Relaxed crystal structures

Co3O5Cl (P31m), relaxed in r2SCAN+rVV10:
{"group": "P31m", "cell": {"a": 4.928, "c": 4.896}, "sites": [["Co", "3c", 0.3442, 0, 0], ["Cl", "1a", 0, 0, 0.3123], ["O", "2b", "1/3", "2/3", 0.1862], ["O", "3c", 0.6669, 0, 0.8199]]}

K2Co2Te2Cl (Cmmm), relaxed in r2SCAN+rVV10:
{"group": "Cmmm", "cell": {"a": 5.552, "b": 23.033, "c": 5.556}, "sites": [["K", "4i", 0, 0.4203, 0], ["K", "4j", 0, 0.079, 0.5], ["Co", "8m", 0.25, 0.25, 0.272], ["Te", "4i", 0, 0.1814, 0], ["Te", "4j", 0, 0.3266, 0.5], ["Cl", "2a", 0, 0, 0], ["Cl", "2c", 0.5, 0, 0.5]]}

Ba2Co2As2Cl (I4/mmm), relaxed in r2SCAN+rVV10:
{"group": "I4/mmm", "cell": {"a": 3.937, "c": 20.484}, "sites": [["Cl", "2a", 0, 0, 0], ["Ba", "4e", 0, 0, 0.3922], ["As", "4e", 0, 0, 0.1889], ["Co", "4d", 0, 0.5, 0.25]]}

Na2Co2S2Cl (I4/mmm), relaxed in r2SCAN+rVV10:
{"group": "I4/mmm", "cell": {"a": 3.55, "c": 19.862}, "sites": [["Cl", "2a", 0, 0, 0], ["Na", "4e", 0, 0, 0.4132], ["S", "4e", 0, 0, 0.1749], ["Co", "4d", 0, 0.5, 0.25]]}

Tl2Co2Te2Cl (Cmmm), relaxed in r2SCAN+rVV10:
{"group": "Cmmm", "cell": {"a": 5.486, "b": 23.032, "c": 5.541}, "sites": [["Tl", "4i", 0, 0.4188, 0], ["Tl", "4j", 0, 0.078, 0.5], ["Co", "8m", 0.25, 0.25, 0.2719], ["Te", "4i", 0, 0.181, 0], ["Te", "4j", 0, 0.3271, 0.5], ["Cl", "2a", 0, 0, 0], ["Cl", "2c", 0.5, 0, 0.5]]}

K2Co2Sb2Cl (I4/mmm), relaxed in r2SCAN:
{"group": "I4/mmm", "cell": {"a": 3.891, "c": 22.777}, "sites": [["Cl", "2a", 0, 0, 0], ["K", "4e", 0, 0, 0.4184], ["Sb", "4e", 0, 0, 0.1839], ["Co", "4d", 0, 0.5, 0.25]]}

K2Co4As2Cl (Cmmm), relaxed in r2SCAN+rVV10:
{"group": "Cmmm", "cell": {"a": 3.711, "b": 24.988, "c": 3.654}, "sites": [["Cl", "2a", 0, 0, 0], ["K", "4j", 0, 0.4254, 0.5], ["As", "4i", 0, 0.1606, 0], ["Co", "4j", 0, 0.2218, 0.5], ["Co", "4i", 0, 0.2812, 0]]}
